Relaxed surfaces of LaCa4Pd3 (I4/mcm)

Miller indices refer to the conventional cell with roughly a = 7.8 Å, c = 14.2 Å. A slab's termination, or an adsorbate's site, needn't be the most stable one. Unless it was free, the lattice is the bulk crystal's, which may come from another functional.

A (001) slab (16 Ca, 4 La and 12 Pd atoms), relaxed in r2SCAN:
32
Lattice="7.5646 0 0 0 7.5646 0 0 0 30.5732" pbc="T T F"
Pd 0 0 8.699
Ca 2.484 1.328 9.396
Ca 6.237 2.484 9.396
Ca 1.328 5.081 9.396
Ca 5.081 6.237 9.396
La 0 0 11.516
Pd 4.725 0.981 11.498
Pd 0.981 2.839 11.498
Pd 6.584 4.725 11.498
Pd 2.839 6.584 11.498
La 3.782 3.782 11.757
Ca 2.472 1.249 13.751
Ca 6.316 2.472 13.751
Ca 1.249 5.093 13.751
Ca 5.093 6.316 13.751
Pd 3.782 3.782 15.146
Pd 0 0 15.428
Ca 5.031 1.311 16.822
Ca 1.311 2.534 16.822
Ca 6.254 5.031 16.822
Ca 2.534 6.254 16.822
La 0 0 18.816
Pd 2.801 0.943 19.075
Pd 6.622 2.801 19.075
La 3.782 3.782 19.057
Pd 0.943 4.763 19.075
Pd 4.763 6.622 19.075
Ca 5.11 1.298 21.177
Ca 1.298 2.454 21.177
Ca 6.266 5.11 21.177
Ca 2.454 6.266 21.177
Pd 3.782 3.782 21.874

A (001) slab (16 Ca, 4 La and 12 Pd atoms), relaxed in r2SCAN with the first 10 atoms held:
32
Lattice="7.5646 0 0 0 7.5646 0 0 0 29.0311" pbc="T T F"
Ca 5.078 1.296 13.745
Ca 1.296 2.486 13.745
Ca 6.268 5.078 13.745
Ca 2.486 6.268 13.745
Pd 0 0 15.287
Pd 3.782 3.782 15.287
Ca 2.486 1.296 16.829
Ca 6.268 2.486 16.829
Ca 1.296 5.078 16.829
Ca 5.078 6.268 16.829
Pd 0 0 8.691
Pd 3.782 3.782 8.691
Ca 5.096 1.314 9.341
Ca 1.314 2.468 9.341
Ca 6.251 5.096 9.341
Ca 2.468 6.251 9.341
La 0 0 11.549
Pd 2.828 0.954 11.539
Pd 6.611 2.828 11.539
La 3.782 3.782 11.549
Pd 0.954 4.736 11.539
Pd 4.736 6.611 11.539
La 0 0 18.896
La 3.782 3.782 18.896
Pd 4.754 0.972 19.131
Pd 0.972 2.81 19.131
Pd 6.593 4.754 19.131
Pd 2.81 6.593 19.131
Ca 2.481 1.301 21.151
Ca 6.263 2.481 21.151
Ca 1.301 5.084 21.151
Ca 5.084 6.263 21.151

A (105) slab (32 Ca, 8 La and 24 Pd atoms), relaxed in r2SCAN with the first 28 atoms held:
64
Lattice="7.5646 0 0 -3.7823 20.332 0 0 0 29.0085" pbc="T T F"
La 0 5.484 12.16
Ca 1.296 11.012 12.333
Ca -1.296 19.181 12.424
Pd 2.823 4.592 12.512
Pd 0 13.891 12.855
Pd 6.606 2.858 13.197
Ca -1.296 8.601 13.285
Ca 1.296 16.77 13.376
La 3.782 1.966 13.549
Ca 2.486 7.494 13.722
Ca -2.486 15.663 13.813
Pd 0.959 1.074 13.901
Pd 3.782 10.373 14.244
Pd 0.959 19.672 14.586
Ca 5.078 5.083 14.674
Ca 2.486 13.252 14.765
La 3.782 18.78 14.938
Ca 1.296 3.976 15.111
Ca -1.296 12.145 15.202
Pd -0.959 17.888 15.29
Pd 0 6.855 15.633
Pd 2.823 16.154 15.975
Ca 6.268 1.565 16.063
Ca 1.296 9.734 16.154
La 0 15.262 16.327
Ca 2.486 0.458 16.5
Ca 5.078 8.627 16.591
Pd 4.741 14.37 16.679
Ca 4.883 10.992 7.999
Ca 1.299 9.623 8.459
Ca -1.323 7.134 9.236
Pd 4.924 13.573 9.412
Pd -0.01 4.536 9.508
La 0.06 12.811 9.571
Ca 2.464 6.03 9.707
Pd 2.776 11.858 9.866
Pd -0.971 10.074 10.236
Ca -1.404 15.972 10.47
Ca 5.087 3.518 10.603
Ca 2.67 14.888 10.807
La 3.831 9.165 10.935
Ca 1.263 2.419 11.041
Pd 0.937 8.201 11.065
Pd 4.702 6.436 11.74
Ca 5.086 12.257 11.942
Ca 2.5 20.149 11.92
Pd 3.9 17.461 11.979
Pd 3.873 3.274 16.424
Pd 0.885 12.626 17.437
Ca 1.326 18.346 17.453
Ca 2.665 5.932 17.622
Pd 3.783 19.811 17.633
La 3.801 11.686 17.687
Ca -2.495 17.262 17.875
Ca 6.137 4.826 17.994
Pd -0.929 10.687 18.22
Pd 2.742 8.883 18.628
Ca 2.49 14.739 18.843
La 0.049 7.967 18.965
Pd 4.918 7.228 19.079
Ca -1.328 13.658 19.281
Ca 1.284 11.169 20.113
Pd 3.784 12.568 20.341
Ca 4.861 9.85 20.541

A (103) slab (24 Ca, 6 La and 18 Pd atoms), relaxed in r2SCAN with the first 19 atoms held:
48
Lattice="7.5646 0 0 -3.7823 13.5831 0 0 0 28.2716" pbc="T T F"
Ca 5.078 5.921 11.978
Ca 5.078 0.072 12.135
Pd 3.782 2.997 12.057
Ca 1.296 4.927 12.632
Pd 4.741 9.01 12.569
La 0 8.209 13.096
Pd 2.823 7.408 13.623
Ca -1.296 11.49 13.56
Ca 6.268 2.762 14.057
Pd 3.782 13.42 14.136
Ca 2.486 10.496 14.214
Pd -0.959 5.85 14.648
Ca 2.486 1.768 14.711
La 3.782 5.049 15.175
Ca 5.078 8.331 15.639
Pd 0.959 4.248 15.702
Ca 1.296 13.185 16.136
Pd 0 10.261 16.215
Ca 1.296 7.336 16.293
Ca -2.716 12.693 7.865
Pd 3.796 10.067 8.616
Ca 1.272 11.459 8.597
Pd 1.137 1.981 8.769
La 3.826 1.259 9.066
Ca 2.366 4.562 9.309
Pd 6.535 0.434 9.562
Ca -1.328 8.973 9.812
Ca 6.449 3.552 9.857
Pd -0.947 12.324 10.308
Ca 2.459 8.222 10.53
Pd 0.103 6.365 10.55
La 3.859 11.445 11.028
Ca 1.286 1.171 11.506
Pd 0.852 10.598 11.498
Pd 4.694 2.669 16.811
Ca -2.492 12.069 16.759
La 0.074 1.749 17.14
Ca -1.311 5.053 17.665
Pd 3.891 6.858 17.724
Pd 2.789 1.002 17.993
Ca 2.475 4.224 18.411
Ca 2.665 9.705 18.417
Pd 2.77 12.88 18.708
Ca -1.416 8.688 18.967
La 0.045 12.006 19.192
Pd -2.648 11.271 19.493
Ca 5.058 1.781 19.628
Ca 1.088 0.518 20.368
